Relaxed structures: Fm-3m MgO(100) on Pnnm In4Se3(010)

6 cells of MgO(100) on 1 of In4Se3(010), with [001] along [001]; the film is strained by −1.5% and −2.4% in the plane and +1.3% along its normal. The learned potential PET-MAD placed the film on the substrate, for up to three pairs of terminations. DFT then relaxed up to 6 Å on each side of the interface, with the rest of the substrate held and the rest of the film rigid, and the same atoms of each slab alone.

The strained slab of Fm-3m MgO(100) alone (54 Mg and 54 O atoms), relaxed in r2SCAN+rVV10:
108
Lattice="4.0851 0 0 0 12.3722 0 0 0 30.24" pbc="T T F"
Mg 2.017 1.83 6.638
O 4.06 1.83 6.6
O 2.017 3.892 6.6
Mg 4.06 3.892 6.638
Mg 2.017 5.954 6.638
O 4.06 5.954 6.6
O 2.017 8.016 6.6
Mg 4.06 8.016 6.638
Mg 2.017 10.078 6.638
O 4.06 10.078 6.6
O 2.017 12.14 6.6
Mg 4.06 12.14 6.638
Mg 4.06 1.83 8.745
Mg 2.017 3.892 8.745
Mg 4.06 5.954 8.745
Mg 2.017 8.016 8.745
Mg 4.06 10.078 8.745
Mg 2.017 12.14 8.745
O 2.017 1.83 8.751
O 4.06 3.892 8.751
O 2.017 5.954 8.751
O 4.06 8.016 8.751
O 2.017 10.078 8.751
O 4.06 12.14 8.751
Mg 2.017 1.83 10.875
O 4.06 1.83 10.874
O 2.017 3.892 10.874
Mg 4.06 3.892 10.875
Mg 2.017 5.954 10.875
O 4.06 5.954 10.874
O 2.017 8.016 10.874
Mg 4.06 8.016 10.875
Mg 2.017 10.078 10.875
O 4.06 10.078 10.874
O 2.017 12.14 10.874
Mg 4.06 12.14 10.875
O 2.017 1.83 13
Mg 4.06 1.83 13
Mg 2.017 3.893 13
O 4.06 3.893 13
O 2.017 5.955 13
Mg 4.06 5.955 13
Mg 2.017 8.017 13
O 4.06 8.017 13
O 2.017 10.079 13
Mg 4.06 10.079 13
Mg 2.017 12.141 13
O 4.06 12.141 13
Mg 2.017 1.83 15.12
O 4.06 1.83 15.12
O 2.017 3.893 15.12
Mg 4.06 3.893 15.12
Mg 2.017 5.955 15.12
O 4.06 5.955 15.12
O 2.017 8.017 15.12
Mg 4.06 8.017 15.12
Mg 2.017 10.079 15.12
O 4.06 10.079 15.12
O 2.017 12.141 15.12
Mg 4.06 12.141 15.12
O 2.017 1.83 17.24
Mg 4.06 1.83 17.24
Mg 2.017 3.893 17.24
O 4.06 3.893 17.24
O 2.017 5.955 17.24
Mg 4.06 5.955 17.24
Mg 2.017 8.017 17.24
O 4.06 8.017 17.24
O 2.017 10.079 17.24
Mg 4.06 10.079 17.24
Mg 2.017 12.141 17.24
O 4.06 12.141 17.24
O 4.059 1.829 19.344
O 2.016 3.891 19.344
O 4.059 5.953 19.344
O 2.016 8.015 19.344
O 4.059 10.077 19.344
O 2.016 12.139 19.344
Mg 2.016 1.829 19.363
Mg 4.059 3.891 19.363
Mg 2.016 5.953 19.363
Mg 4.059 8.015 19.363
Mg 2.016 10.077 19.363
Mg 4.059 12.139 19.363
O 2.015 1.828 21.46
Mg 4.058 1.828 21.479
Mg 2.016 3.89 21.479
O 4.058 3.89 21.46
O 2.015 5.952 21.46
Mg 4.058 5.952 21.479
Mg 2.016 8.014 21.479
O 4.058 8.014 21.46
O 2.015 10.076 21.46
Mg 4.058 10.076 21.479
Mg 2.016 12.138 21.479
O 4.058 12.138 21.46
Mg 2.016 1.827 23.591
O 4.059 1.827 23.603
O 2.016 3.889 23.603
Mg 4.059 3.889 23.591
Mg 2.016 5.951 23.591
O 4.059 5.951 23.603
O 2.016 8.013 23.603
Mg 4.059 8.013 23.591
Mg 2.016 10.075 23.591
O 4.059 10.075 23.603
O 2.016 12.137 23.603
Mg 4.059 12.137 23.591
